Relaxed point defects in N5Mg2Li11 (P63/mmc)

Each is one defect in a periodic cell, named by the atoms that it adds and removes. Nearby atoms may have rearranged, and its site needn't be the most stable one. Unless it was free, the lattice is the bulk crystal's, which may come from another functional.

N in place of one Li atom (Li197Mg36N91, charge -2), loosely relaxed in r2SCAN:
324
Lattice="10.5628 0 0 5.2814 9.1476 0 0 0 30.3915" pbc="T T T"
Li 1.813 1.046 0.546
Li 8.758 1.05 0.547
Li 5.288 7.058 0.546
Li 5.285 1.037 0.609
Li 10.566 4.044 0.569
Li 3.542 4.058 0.614
Li 7.029 4.058 0.613
Li 8.786 7.125 0.573
Li 12.346 7.126 0.568
N 10.562 2.068 1.405
N 7.074 8.112 1.408
N 14.051 8.111 1.408
N 3.522 2.029 1.496
N 7.038 2.031 1.495
N 5.282 5.077 1.497
N 8.802 5.079 1.488
N 12.325 5.08 1.488
N 10.564 8.131 1.489
Mg 5.28 9.144 1.903
Mg 8.81 3.048 2.08
Mg 12.313 3.049 2.077
Mg 7.048 6.104 2.081
Mg 10.562 6.094 2.062
Mg 14.077 6.104 2.079
Mg 8.799 9.134 2.077
Mg 12.326 9.136 2.078
Mg 5.279 3.044 2.16
Li 10.564 1.975 3.428
Li 6.999 8.16 3.43
Li 14.127 8.159 3.428
Li 3.42 1.977 3.51
Li 7.142 1.973 3.51
Li 8.823 5.094 3.494
Li 12.305 5.091 3.493
Li 5.278 5.186 3.512
Li 10.562 8.099 3.492
N 5.279 9.143 3.871
N 3.521 0.007 4.436
N 7.039 0.008 4.436
Li 5.276 1.028 4.39
N 1.768 3.042 4.436
N 5.28 3.045 4.444
N 8.79 3.044 4.435
Li 3.531 4.049 4.408
Li 7.022 4.05 4.4
N 3.529 6.089 4.437
N 7.032 6.087 4.437
N 10.563 6.095 4.427
Li 1.647 0.949 4.536
Li 8.907 0.949 4.535
Li 10.559 3.989 4.457
Li 8.739 7.144 4.465
Li 12.379 7.144 4.46
Li 5.278 7.234 4.525
N 5.279 9.145 5.349
Li 3.519 2.014 5.581
Li 7.035 2.021 5.578
Li 5.283 5.094 5.58
Li 8.789 5.065 5.56
Li 12.322 5.075 5.562
Li 10.565 8.15 5.56
Li 10.56 1.93 5.783
Li 6.947 8.174 5.783
Li 14.171 8.172 5.778
Li 10.552 6.104 6.491
Li 1.793 3.083 6.562
Li 5.277 3.054 6.552
Li 8.764 3.08 6.565
Li 3.498 6.048 6.566
Li 7.066 6.049 6.569
Li 8.841 9.137 6.567
Li 12.284 9.146 6.567
Li 15.838 9.146 7.192
Li 1.77 1.022 7.576
Li 8.789 1.023 7.583
N 3.518 2.028 7.62
N 7.034 2.029 7.618
Li 10.561 4.101 7.577
N 5.277 5.076 7.62
N 8.812 5.085 7.601
N 12.305 5.084 7.604
Li 5.28 7.102 7.579
Li 8.834 7.093 7.6
Li 12.288 7.093 7.587
N 10.558 8.109 7.602
Li 5.281 0.993 7.69
N 10.556 2.145 7.732
Li 3.503 4.074 7.702
Li 7.058 4.074 7.703
N 7.14 8.067 7.731
N 13.978 8.07 7.729
Li 5.277 3.034 8.738
Li 10.563 6.081 8.69
Li 8.975 3.001 8.783
Li 12.143 3 8.779
Li 7.069 6.266 8.787
Li 14.038 6.267 8.785
Li 8.675 9.032 8.783
Li 12.438 9.022 8.785
Li 10.562 1.501 9.538
Li 6.59 8.395 9.539
Li 14.529 8.393 9.537
Li 3.445 2.002 9.63
Li 7.105 1.997 9.627
Li 5.271 5.135 9.629
Li 8.767 5.066 9.622
Li 12.35 5.06 9.624
Li 10.554 8.141 9.619
Li 10.554 3.997 10.698
Li 8.737 7.142 10.701
Li 12.369 7.14 10.701
N 3.535 0.026 10.845
N 7.015 0.027 10.845
Li 5.272 1.019 10.773
N 1.791 3.05 10.842
N 5.275 3.046 10.822
N 8.759 3.051 10.843
Li 3.521 4.053 10.794
Li 7.024 4.053 10.788
N 3.53 6.058 10.845
N 7.022 6.058 10.846
N 10.556 6.096 10.753
N 15.838 9.142 10.914
Li 1.794 1.036 10.981
Li 8.752 1.036 10.977
Li 5.273 7.057 10.967
Li 3.588 2.063 11.735
Li 6.962 2.064 11.734
Li 10.555 2.077 11.681
Li 5.277 5.002 11.736
Li 8.812 5.087 11.71
Li 12.299 5.089 11.71
Li 7.072 8.102 11.684
Li 10.557 8.114 11.71
Li 14.041 8.104 11.682
Mg 8.789 3.054 13.112
Mg 12.322 3.052 13.111
Mg 7.04 6.084 13.116
Mg 10.556 6.095 13.125
Mg 14.07 6.086 13.114
Mg 8.804 9.143 13.114
Mg 12.307 9.141 13.114
Mg 15.839 9.145 13.107
Mg 5.275 3.045 13.191
N 3.513 2.028 13.735
N 7.037 2.026 13.734
N 10.556 2.039 13.71
N 5.273 5.081 13.735
N 8.804 5.083 13.724
N 12.309 5.081 13.723
N 7.044 8.122 13.712
N 10.555 8.12 13.724
N 14.071 8.124 13.711
Li 1.765 1.02 14.604
Li 5.279 0.989 14.632
Li 8.794 1.02 14.605
Li 3.494 4.079 14.633
Li 7.064 4.079 14.633
Li 10.56 4.059 14.606
Li 5.279 7.108 14.605
Li 8.794 7.117 14.609
Li 12.327 7.118 14.606
Li 3.519 2.031 15.747
Li 7.036 2.031 15.747
Li 10.558 2.026 15.731
Li 5.277 5.079 15.746
Li 8.822 5.093 15.747
Li 12.295 5.093 15.746
Li 7.032 8.132 15.732
Li 10.559 8.102 15.745
Li 14.084 8.132 15.731
N 1.759 1.016 16.699
N 5.28 1.016 16.707
N 8.804 1.015 16.699
N 3.52 4.067 16.707
N 7.042 4.067 16.708
N 10.562 4.069 16.703
N 5.281 7.119 16.7
N 8.804 7.114 16.703
N 12.32 7.115 16.702
Mg 0.002 0.003 17.236
Mg 7.041 -0.001 17.233
Mg 5.282 3.051 17.246
Mg 8.805 3.05 17.233
Mg 12.321 3.052 17.233
Mg 7.043 6.102 17.233
Mg 14.082 6.101 17.232
Mg 8.803 9.146 17.233
Mg 10.564 6.101 17.263
Li 1.764 1.019 18.668
Li 5.279 1.013 18.672
Li 8.802 1.013 18.668
Li 3.513 4.066 18.672
Li 7.052 4.071 18.672
Li 10.56 4.06 18.672
Li 5.278 7.12 18.668
Li 8.793 7.118 18.673
Li 12.335 7.122 18.672
N 0.001 0.002 19.644
N 3.521 0 19.649
N 7.043 0.001 19.648
Li 3.525 2.037 19.603
Li 7.045 2.037 19.593
Li 10.567 2.034 19.596
N 8.804 3.05 19.648
N 12.322 3.05 19.648
Li 5.285 5.086 19.588
Li 8.808 5.087 19.607
Li 12.326 5.087 19.598
N 3.522 6.101 19.648
N 7.042 6.101 19.649
N 10.564 6.1 19.646
Li 7.043 8.137 19.6
Li 10.567 8.134 19.594
Li 14.09 8.137 19.611
N 5.282 3.051 19.651
Li 1.759 1.019 20.757
Li 5.291 1.018 20.758
Li 8.804 1.03 20.757
Li 3.531 4.075 20.758
Li 7.033 4.065 20.758
Li 10.572 4.06 20.758
Li 5.291 7.106 20.757
Li 8.806 7.126 20.758
Li 12.32 7.116 20.758
Li 3.523 0.011 21.701
Li 7.052 0.001 21.701
Li 5.278 3.046 21.707
Li 1.774 3.051 21.701
Li 8.8 3.062 21.701
Li 7.053 6.097 21.703
Li 10.559 6.094 21.699
Li 14.084 6.108 21.702
Li 5.277 9.142 21.696
N 1.765 1.02 22.787
N 5.286 1.02 22.788
N 8.807 1.02 22.786
Li 3.522 2.033 22.802
Li 7.043 2.033 22.791
Li 10.564 2.033 22.78
N 3.526 4.069 22.788
N 7.046 4.069 22.788
N 10.568 4.069 22.786
Li 5.282 5.082 22.786
Li 8.803 5.082 22.802
Li 12.324 5.082 22.789
N 5.286 7.118 22.786
N 8.807 7.119 22.786
N 12.328 7.119 22.786
Li 7.043 8.132 22.786
Li 10.564 8.132 22.784
Li 14.085 8.132 22.798
Li 0.012 0.012 23.872
Li 7.039 0.005 23.877
Li 8.813 3.041 23.878
Li 5.293 3.059 23.886
Li 12.317 3.052 23.877
Li 3.529 6.094 23.878
Li 7.037 6.106 23.878
Li 10.574 6.109 23.873
Li 8.808 9.141 23.877
Li 1.773 1.02 24.82
Li 5.281 1.019 24.822
Li 8.808 1.008 24.82
Li 3.516 4.064 24.822
Li 7.064 4.074 24.822
Li 10.562 4.078 24.82
Li 5.28 7.131 24.82
Li 8.807 7.109 24.821
Li 12.337 7.12 24.821
N 0.005 0.003 25.922
N 3.53 0.004 25.925
N 7.045 0.004 25.925
N 1.769 3.055 25.925
N 5.287 3.052 25.937
N 8.806 3.056 25.925
N 3.526 6.099 25.925
N 7.049 6.098 25.925
N 10.568 6.101 25.917
Li 3.533 2.04 25.987
Li 7.048 2.04 25.976
Li 10.572 2.04 25.978
Li 5.291 5.085 25.969
Li 8.816 5.091 25.987
Li 12.328 5.091 25.976
Li 7.052 8.136 25.984
Li 10.572 8.132 25.971
Li 14.092 8.137 25.995
Li 1.772 1.024 26.904
Li 5.291 1.005 26.91
Li 8.8 1.03 26.904
Li 3.52 4.08 26.91
Li 7.053 4.074 26.909
Li 10.572 4.067 26.909
Li 5.291 7.103 26.903
Li 8.811 7.122 26.91
Li 12.324 7.117 26.91
Mg 0.008 0.002 28.327
Mg 5.288 3.051 28.316
Mg 3.529 0.006 28.352
Mg 7.047 0.006 28.354
Mg 1.77 3.055 28.351
Mg 8.807 3.056 28.351
Mg 3.526 6.099 28.354
Mg 7.051 6.1 28.352
Mg 10.569 6.101 28.352
N 1.769 1.022 28.862
N 5.286 1.026 28.884
N 8.806 1.021 28.862
N 3.532 4.064 28.885
N 7.042 4.065 28.884
N 10.569 4.071 28.87
N 5.287 7.113 28.861
N 8.812 7.116 28.872
N 12.326 7.116 28.871
Li 10.565 2.028 29.816
Li 3.558 2.054 29.844
Li 7.008 2.055 29.843
Li 5.283 5.038 29.843
Li 7.042 8.133 29.818
Li 14.09 8.134 29.821
Li 8.799 5.079 29.86
Li 12.331 5.077 29.859
Li 10.564 8.136 29.86

N in place of one Li atom (Li197Mg36N91, charge +1, atomic moments summing to 0.6 μB), loosely relaxed in r2SCAN:
324
Lattice="10.5628 0 0 5.2814 9.1476 0 0 0 30.3915" pbc="T T T"
Li 1.88 0.949 0.44
N 10.529 1.877 0.433
Li 10.565 4.073 0.4
Li 8.632 0.921 0.47
Li 5.293 0.986 0.524
Li 3.493 4.062 0.461
Li 7.07 4.075 0.466
Li 5.292 7.132 0.479
Li 8.813 7.129 0.533
Li 12.311 7.143 0.528
N 3.507 2.014 1.489
N 7.044 2.008 1.497
N 5.278 5.079 1.47
N 8.798 5.071 1.475
N 12.314 5.065 1.478
N 7.047 8.132 1.485
N 10.555 8.114 1.483
N 14.065 8.138 1.495
N 10.537 2.006 1.664
Mg 5.275 3.057 1.998
Mg 3.525 6.085 2.004
Mg 7.024 6.085 2.01
Mg 10.557 6.076 2.001
Mg 8.81 9.131 2.055
Mg 12.291 9.122 2.095
Mg 1.953 3.158 2.206
Mg 8.606 3.16 2.2
Mg 5.279 8.936 2.185
Li 3.631 1.962 3.498
Li 6.922 1.977 3.502
Li 5.273 5.076 3.464
Li 8.801 5.217 3.492
Li 12.309 5.211 3.493
Li 7.143 8.051 3.496
Li 10.528 8.077 3.489
Li 13.987 8.05 3.501
Li 10.555 2.026 3.567
Li 1.775 0.987 4.376
Li 8.764 0.988 4.376
N 5.273 3.023 4.432
N 8.803 3.031 4.395
N 12.304 3.03 4.387
Li 3.511 4.057 4.414
Li 7.03 4.06 4.417
Li 10.551 4.083 4.386
N 7.049 6.096 4.425
N 14.06 6.096 4.429
Li 5.273 7.099 4.427
N 8.802 9.13 4.447
N 12.307 9.131 4.448
N 15.835 9.146 4.406
Li 5.274 0.963 4.506
N 10.553 6.097 4.453
Li 8.81 7.117 4.54
Li 12.288 7.123 4.513
Li 3.491 2.026 5.58
Li 7.06 2.027 5.582
Li 10.551 2.01 5.587
Li 8.803 5.046 5.581
Li 5.27 5.062 5.577
Li 12.309 5.059 5.579
Li 10.562 8.122 5.61
Li 14.088 8.149 5.583
Li 7.014 8.156 5.583
Li 3.507 0.001 6.543
Li 7.044 0.003 6.546
Li 10.551 0.006 6.548
Li 5.275 3.02 6.516
Li 8.817 3.029 6.542
Li 12.291 3.032 6.535
Li 7.038 6.1 6.51
Li 10.555 6.071 6.544
Li 14.071 6.102 6.514
Li 1.757 1.013 7.635
Li 5.278 1.014 7.633
Li 8.799 1.013 7.64
N 3.51 2.028 7.582
N 7.04 2.028 7.584
N 10.556 2.026 7.57
Li 3.519 4.063 7.595
Li 7.036 4.063 7.598
Li 10.559 4.061 7.643
N 5.275 5.076 7.586
N 8.796 5.07 7.583
N 12.316 5.07 7.582
Li 5.278 7.109 7.61
Li 8.797 7.109 7.62
Li 12.322 7.11 7.622
N 7.031 8.128 7.585
N 10.556 8.125 7.608
N 14.08 8.128 7.586
Li 1.783 3.054 8.709
Li 5.274 3.071 8.693
Li 8.771 3.054 8.713
Li 3.525 6.078 8.692
Li 7.028 6.081 8.69
Li 10.556 6.109 8.715
Li 5.276 9.126 8.716
Li 8.797 9.133 8.715
Li 12.318 9.134 8.717
Li 3.537 2.025 9.643
Li 7.012 2.028 9.644
Li 10.559 2.037 9.633
Li 5.277 5.085 9.648
Li 8.791 5.087 9.644
Li 12.32 5.086 9.643
Li 7.036 8.105 9.645
Li 14.078 8.103 9.645
Li 10.557 8.133 9.659
N 5.276 3.044 10.735
N 8.797 3.046 10.741
N 12.318 3.046 10.738
N 7.037 6.094 10.734
N 10.558 6.094 10.747
N 14.079 6.094 10.735
N 8.798 9.143 10.747
N 12.317 9.143 10.749
N 15.839 9.142 10.742
Li 1.752 1.01 10.791
Li 5.273 1.01 10.825
Li 8.795 1.01 10.788
Li 3.513 4.059 10.8
Li 7.034 4.059 10.804
Li 10.555 4.058 10.801
Li 5.274 7.107 10.815
Li 8.794 7.108 10.816
Li 12.316 7.107 10.816
Li 3.503 2.029 11.73
Li 7.05 2.027 11.73
Li 10.557 2.025 11.729
Li 5.275 5.074 11.732
Li 8.801 5.072 11.73
Li 12.316 5.071 11.73
Li 7.037 8.139 11.73
Li 10.558 8.124 11.739
Li 14.079 8.14 11.731
Mg 5.277 3.042 13.159
Mg 8.799 3.046 13.166
Mg 12.317 3.046 13.165
Mg 7.039 6.097 13.158
Mg 10.559 6.093 13.163
Mg 14.078 6.097 13.159
Mg 8.797 9.146 13.164
Mg 12.319 9.145 13.164
Mg 15.84 9.144 13.165
N 3.517 2.031 13.703
N 7.039 2.031 13.703
N 10.559 2.03 13.708
N 5.278 5.079 13.703
N 8.798 5.08 13.703
N 12.32 5.079 13.703
N 7.038 8.128 13.703
N 10.559 8.128 13.709
N 14.08 8.129 13.704
Li 3.53 4.071 14.649
Li 7.033 4.072 14.649
Li 1.753 1.021 14.653
Li 5.281 1.009 14.653
Li 8.81 1.021 14.653
Li 10.562 4.058 14.653
Li 5.282 7.105 14.651
Li 8.81 7.119 14.651
Li 12.317 7.12 14.651
Li 3.519 2.033 15.765
Li 7.04 2.033 15.764
Li 10.561 2.032 15.794
Li 5.279 5.081 15.793
Li 8.799 5.081 15.765
Li 12.323 5.081 15.764
Li 7.04 8.129 15.764
Li 10.561 8.13 15.793
Li 14.082 8.129 15.765
N 1.757 1.023 16.691
N 5.283 1.013 16.691
N 8.81 1.022 16.691
N 3.53 4.072 16.692
N 7.038 4.073 16.692
N 10.565 4.062 16.691
N 5.284 7.11 16.692
N 8.81 7.121 16.691
N 12.32 7.121 16.691
Mg 3.508 0.012 17.263
Mg 7.06 0.013 17.263
Mg 5.286 3.035 17.264
Mg 1.779 3.063 17.264
Mg 8.788 3.062 17.264
Mg 7.06 6.112 17.264
Mg 10.567 6.084 17.263
Mg 14.071 6.111 17.264
Mg 5.286 9.132 17.264
Li 5.28 0.935 18.678
Li 1.697 1.066 18.676
Li 8.877 1.056 18.675
Li 10.562 3.99 18.676
Li 3.599 4.107 18.681
Li 6.975 4.116 18.681
Li 5.28 7.035 18.681
Li 8.882 7.157 18.677
Li 12.255 7.166 18.678
Li 3.529 2.041 19.522
Li 7.048 2.041 19.499
Li 8.808 5.09 19.522
Li 12.331 5.09 19.498
Li 7.049 8.138 19.498
Li 14.091 8.137 19.522
N 0.006 0.003 19.624
N 3.523 0.004 19.622
N 7.046 0.007 19.623
N 1.765 3.057 19.624
N 5.287 3.052 19.629
N 8.804 3.053 19.624
N 3.523 6.103 19.628
N 7.046 6.106 19.628
N 10.569 6.101 19.621
Li 10.569 2.04 19.717
Li 5.288 5.089 19.731
Li 10.569 8.139 19.727
Li 1.91 0.926 20.75
Li 8.651 0.949 20.75
Li 5.299 1.195 20.758
Li 3.367 3.995 20.763
Li 7.194 3.972 20.764
Li 10.582 4.244 20.75
Li 8.652 7.047 20.755
Li 12.472 7.024 20.757
Li 5.299 7.298 20.764
Li 10.559 0.218 21.69
Li 12.153 2.943 21.695
Li 8.994 2.958 21.694
Li 5.277 3.254 21.697
Li 3.701 6.013 21.697
Li 6.883 5.999 21.697
Li 10.557 6.29 21.69
Li 8.971 9.068 21.692
Li 12.174 9.054 21.694
Li 3.526 2.041 22.684
Li 7.043 2.04 22.671
Li 8.802 5.087 22.684
Li 12.331 5.087 22.671
Li 7.044 8.133 22.67
Li 14.088 8.134 22.683
N 1.758 1.029 22.768
N 5.289 1.01 22.784
N 8.816 1.032 22.768
N 3.548 4.087 22.795
N 7.026 4.085 22.796
N 10.572 4.062 22.768
N 5.29 7.098 22.796
N 8.819 7.13 22.778
N 12.318 7.129 22.781
Li 10.566 8.136 22.944
Li 10.566 2.038 22.967
Li 5.285 5.088 22.956
Li 3.356 0.101 23.862
Li 7.213 0.114 23.866
Li 5.297 2.879 23.868
Li 1.955 3.175 23.87
Li 8.614 3.161 23.868
Li 10.579 5.913 23.857
Li 7.196 6.203 23.867
Li 13.935 6.193 23.868
Li 5.296 8.939 23.858
Li 5.278 0.815 24.792
Li 9.03 1.148 24.789
Li 1.558 1.155 24.787
Li 10.566 3.834 24.785
Li 3.75 4.195 24.843
Li 6.831 4.203 24.848
Li 9.007 7.226 24.788
Li 12.141 7.23 24.791
Li 5.283 6.88 24.858
Li 7.076 2.031 25.85
Li 8.827 5.091 25.841
Li 7.057 8.158 25.821
Li 14.091 8.164 25.833
N 10.571 0.064 25.887
Li 3.507 2.032 25.869
N 8.85 3.036 25.912
N 12.295 3.042 25.92
Li 12.314 5.088 25.852
N 10.568 6.151 25.927
N 8.841 9.136 25.939
N 12.302 9.14 25.949
N 5.29 3.074 25.958
N 3.537 6.105 25.959
N 7.043 6.107 25.957
Li 10.577 2.052 26.149
Li 10.573 8.144 26.146
Li 5.298 5.112 26.268
Li 5.298 1.137 26.85
Li 8.714 7.078 26.849
Li 1.792 0.965 26.884
Li 8.784 0.989 26.89
Li 3.353 3.984 26.904
Li 7.248 3.96 26.916
Li 10.558 4.144 26.871
Li 12.429 7.079 26.85
Li 5.292 7.414 26.942
Mg 5.289 3.092 28.239
Mg 3.557 6.099 28.244
Mg 7.021 6.095 28.243
Mg 10.571 6.166 28.219
Mg 8.867 9.133 28.226
Mg 12.274 9.129 28.237
Mg 12.232 3.01 28.439
Mg 8.924 3.004 28.487
Mg 10.571 0.179 28.595
N 10.576 4.201 28.839
N 1.891 0.983 28.864
N 5.289 1.038 28.866
N 8.688 0.979 28.883
N 3.518 4.072 28.874
N 7.065 4.066 28.881
N 8.804 7.125 28.869
N 12.336 7.124 28.869
N 5.288 7.165 28.897
Li 3.586 2.011 29.72
Li 6.973 2.022 29.723
Li 8.813 5.168 29.723
Li 12.314 5.16 29.72
Li 7.117 8.078 29.726
Li 14.023 8.075 29.732
Li 5.278 5.08 29.802
Li 10.554 8.119 29.797

N in place of one Li atom (Li197Mg36N91, charge -1, atomic moments summing to 0.7 μB), loosely relaxed in r2SCAN:
324
Lattice="10.5628 0 0 5.2814 9.1476 0 0 0 30.3915" pbc="T T T"
Li 1.82 1.051 0.525
Li 8.746 1.058 0.527
Li 5.288 7.043 0.526
Li 5.281 1.036 0.579
Li 10.567 4.046 0.552
Li 3.539 4.053 0.579
Li 7.028 4.056 0.574
Li 8.792 7.126 0.556
Li 12.337 7.123 0.558
N 10.563 2.056 1.424
N 7.065 8.117 1.428
N 14.056 8.114 1.437
N 3.525 2.033 1.491
N 7.036 2.034 1.49
N 5.281 5.075 1.489
N 8.798 5.076 1.488
N 12.323 5.075 1.49
N 10.56 8.131 1.492
Mg 15.837 9.139 1.86
Mg 10.559 6.091 2.041
Mg 5.282 3.049 2.119
Mg 12.316 3.047 2.055
Mg 8.802 3.051 2.051
Mg 7.046 6.091 2.052
Mg 14.075 6.088 2.055
Mg 8.799 9.139 2.058
Mg 12.315 9.142 2.057
Li 10.539 2.02 3.425
Li 7.028 8.1 3.427
Li 14.064 8.109 3.432
Li 3.472 2.008 3.495
Li 7.105 1.995 3.497
Li 8.828 5.097 3.487
Li 12.298 5.092 3.486
Li 5.277 5.15 3.499
Li 10.558 8.094 3.486
N 15.822 9.12 3.899
N 3.5 0.008 4.44
Li 5.276 1.015 4.393
N 1.757 3.021 4.44
N 5.279 3.045 4.446
N 8.8 3.028 4.441
Li 3.52 4.056 4.412
Li 7.033 4.056 4.401
N 3.52 6.098 4.44
N 7.03 6.1 4.443
N 10.557 6.09 4.436
N 12.327 9.145 4.438
Li 1.744 1.004 4.497
Li 8.837 0.988 4.514
Li 10.559 4.006 4.459
Li 8.759 7.133 4.468
Li 12.34 7.122 4.46
Li 5.277 7.166 4.509
N 15.801 9.104 5.283
Li 3.554 2.036 5.593
Li 7.007 2.04 5.586
Li 5.285 5.062 5.584
Li 8.8 5.072 5.567
Li 12.319 5.074 5.574
Li 10.561 8.151 5.575
Li 14.098 8.115 5.744
Li 10.534 1.972 5.754
Li 6.976 8.113 5.751
Li 10.554 6.106 6.509
Li 3.546 0.005 6.586
Li 6.995 0.019 6.583
Li 1.798 3.069 6.583
Li 5.281 3.057 6.59
Li 8.742 3.088 6.585
Li 3.508 6.02 6.583
Li 7.061 6.018 6.588
Li 15.833 9.142 7.189
Li 1.781 1.03 7.636
Li 8.783 1.031 7.609
N 3.52 2.029 7.619
N 7.033 2.03 7.613
Li 10.563 4.101 7.577
N 5.277 5.076 7.613
N 8.81 5.084 7.598
N 12.308 5.086 7.602
Li 5.282 7.095 7.588
Li 8.833 7.096 7.599
Li 12.293 7.096 7.591
N 10.56 8.11 7.602
Li 5.278 0.993 7.71
N 10.565 2.13 7.699
Li 3.502 4.07 7.727
Li 7.057 4.072 7.737
N 7.127 8.088 7.695
N 13.998 8.086 7.689
Li 10.564 6.083 8.7
Li 5.275 3.031 8.767
Li 8.985 3.011 8.793
Li 12.14 3.019 8.794
Li 7.076 6.271 8.795
Li 14.04 6.265 8.79
Li 8.69 9.024 8.796
Li 12.431 9.024 8.791
Li 10.561 1.515 9.547
Li 6.597 8.392 9.545
Li 14.522 8.39 9.541
Li 3.444 2.001 9.643
Li 7.112 1.997 9.638
Li 5.274 5.141 9.639
Li 8.772 5.073 9.635
Li 12.35 5.073 9.638
Li 10.561 8.135 9.635
Li 10.557 4.007 10.721
N 10.559 6.098 10.745
Li 8.746 7.141 10.726
Li 12.367 7.139 10.729
N 3.536 0.026 10.832
N 7.019 0.026 10.828
Li 5.275 1.019 10.781
N 5.278 3.047 10.811
N 1.791 3.051 10.83
N 8.766 3.052 10.827
Li 3.522 4.055 10.802
Li 7.029 4.056 10.797
N 3.532 6.063 10.827
N 7.026 6.064 10.828
N 15.84 9.145 10.904
Li 1.795 1.036 10.995
Li 8.755 1.037 10.991
Li 5.275 7.06 10.979
Li 3.593 2.066 11.743
Li 6.962 2.068 11.74
Li 10.558 2.079 11.686
Li 5.28 4.999 11.741
Li 8.815 5.088 11.719
Li 12.302 5.087 11.721
Li 7.074 8.105 11.686
Li 10.558 8.118 11.72
Li 14.045 8.106 11.684
Mg 1.762 3.053 13.127
Mg 8.791 3.055 13.126
Mg 7.042 6.087 13.127
Mg 10.559 6.098 13.147
Mg 14.073 6.088 13.127
Mg 8.805 9.144 13.128
Mg 12.31 9.143 13.127
Mg 15.84 9.145 13.113
Mg 5.278 3.047 13.213
N 3.517 2.03 13.731
N 7.039 2.029 13.73
N 10.558 2.039 13.704
N 5.277 5.082 13.73
N 8.803 5.082 13.721
N 12.316 5.081 13.721
N 7.044 8.124 13.706
N 10.558 8.125 13.722
N 14.074 8.126 13.705
Li 1.765 1.02 14.615
Li 5.281 0.986 14.645
Li 8.798 1.02 14.615
Li 3.494 4.082 14.647
Li 7.069 4.082 14.646
Li 10.563 4.058 14.619
Li 5.281 7.111 14.615
Li 8.794 7.12 14.621
Li 12.332 7.12 14.619
Li 10.56 2.025 15.74
Li 7.033 8.134 15.741
Li 14.087 8.133 15.742
Li 3.52 2.032 15.755
Li 7.039 2.032 15.754
Li 5.279 5.081 15.753
Li 8.824 5.094 15.757
Li 12.296 5.095 15.756
Li 10.561 8.103 15.756
N 1.762 1.018 16.699
N 5.282 1.019 16.707
N 8.804 1.018 16.699
N 3.522 4.067 16.707
N 7.044 4.068 16.707
N 10.563 4.071 16.704
N 5.282 7.117 16.699
N 8.807 7.114 16.705
N 12.322 7.115 16.704
Mg 0.003 0.004 17.243
Mg 3.523 0 17.24
Mg 7.043 0.002 17.241
Mg 8.806 3.051 17.241
Mg 12.323 3.053 17.24
Mg 3.522 6.101 17.241
Mg 7.044 6.103 17.241
Mg 5.285 3.053 17.252
Mg 10.566 6.102 17.27
Li 1.768 1.02 18.671
Li 5.279 1.017 18.675
Li 8.803 1.013 18.671
Li 3.516 4.066 18.675
Li 7.055 4.072 18.674
Li 10.561 4.062 18.676
Li 5.279 7.122 18.671
Li 8.794 7.117 18.677
Li 12.339 7.124 18.676
N 0.002 0.003 19.644
N 3.522 0.001 19.648
N 7.045 0.002 19.648
Li 3.527 2.038 19.608
Li 7.047 2.039 19.594
Li 10.568 2.035 19.595
N 1.761 3.051 19.648
N 5.284 3.052 19.65
N 8.806 3.051 19.648
Li 5.287 5.087 19.587
Li 8.809 5.088 19.612
Li 12.328 5.088 19.599
N 3.523 6.102 19.648
N 7.044 6.102 19.648
N 10.566 6.101 19.645
Li 7.044 8.138 19.601
Li 10.568 8.135 19.593
Li 14.092 8.138 19.615
Li 1.756 1.019 20.758
Li 5.294 1.015 20.76
Li 8.806 1.034 20.758
Li 3.532 4.079 20.759
Li 7.031 4.065 20.759
Li 10.575 4.058 20.76
Li 5.294 7.104 20.758
Li 8.808 7.13 20.76
Li 12.317 7.116 20.76
Li 3.523 0.015 21.701
Li 7.056 0.001 21.701
Li 5.277 3.043 21.705
Li 1.778 3.051 21.7
Li 8.8 3.066 21.701
Li 7.058 6.097 21.702
Li 10.557 6.092 21.699
Li 14.083 6.112 21.701
Li 15.839 9.141 21.696
N 1.765 1.02 22.792
N 5.286 1.021 22.793
N 8.807 1.02 22.792
Li 3.523 2.033 22.802
Li 7.043 2.034 22.787
Li 10.564 2.033 22.775
N 3.526 4.069 22.793
N 7.047 4.069 22.793
N 10.568 4.069 22.792
Li 5.283 5.083 22.781
Li 8.804 5.083 22.803
Li 12.325 5.083 22.787
N 5.286 7.119 22.792
N 8.807 7.119 22.792
N 12.328 7.119 22.793
Li 7.043 8.132 22.783
Li 10.564 8.132 22.78
Li 14.085 8.132 22.799
Li 0.014 0.014 23.871
Li 7.036 0.006 23.876
Li 8.813 3.038 23.876
Li 5.295 3.062 23.882
Li 12.314 3.053 23.876
Li 3.531 6.091 23.877
Li 7.033 6.107 23.877
Li 10.577 6.112 23.874
Li 8.809 9.139 23.876
Li 1.775 1.021 24.818
Li 5.278 1.025 24.819
Li 8.808 1.006 24.818
Li 3.517 4.059 24.819
Li 7.065 4.074 24.818
Li 10.561 4.079 24.818
Li 5.278 7.134 24.818
Li 8.804 7.108 24.819
Li 12.341 7.122 24.819
N 0.005 0.003 25.935
N 3.529 0.004 25.937
N 7.045 0.003 25.938
N 1.768 3.055 25.937
N 5.286 3.052 25.946
N 8.806 3.056 25.937
N 3.525 6.1 25.938
N 7.049 6.099 25.938
N 10.568 6.102 25.932
Li 3.532 2.04 25.986
Li 7.048 2.04 25.972
Li 10.571 2.041 25.973
Li 5.29 5.085 25.965
Li 8.815 5.091 25.984
Li 12.327 5.091 25.97
Li 7.051 8.136 25.979
Li 10.571 8.132 25.963
Li 14.091 8.137 25.993
Li 1.768 1.023 26.899
Li 5.292 1.002 26.902
Li 8.801 1.029 26.9
Li 3.517 4.082 26.903
Li 7.053 4.075 26.902
Li 10.572 4.069 26.905
Li 5.29 7.104 26.9
Li 8.812 7.122 26.906
Li 12.321 7.116 26.907
Mg 0.006 0.002 28.309
Mg 3.528 0.003 28.329
Mg 7.047 0.003 28.331
Mg 1.768 3.056 28.328
Mg 5.287 3.051 28.294
Mg 8.807 3.055 28.329
Mg 3.524 6.102 28.332
Mg 7.049 6.102 28.33
Mg 10.57 6.101 28.334
N 1.767 1.021 28.867
N 5.285 1.024 28.883
N 8.806 1.02 28.869
N 3.532 4.065 28.883
N 7.041 4.066 28.883
N 10.567 4.071 28.877
N 5.286 7.115 28.87
N 8.81 7.115 28.878
N 12.326 7.117 28.881
Li 10.565 2.028 29.805
Li 3.557 2.052 29.816
Li 7.004 2.052 29.813
Li 5.281 5.037 29.813
Li 8.799 5.08 29.839
Li 12.33 5.077 29.838
Li 7.041 8.134 29.807
Li 10.563 8.137 29.839
Li 14.088 8.134 29.812
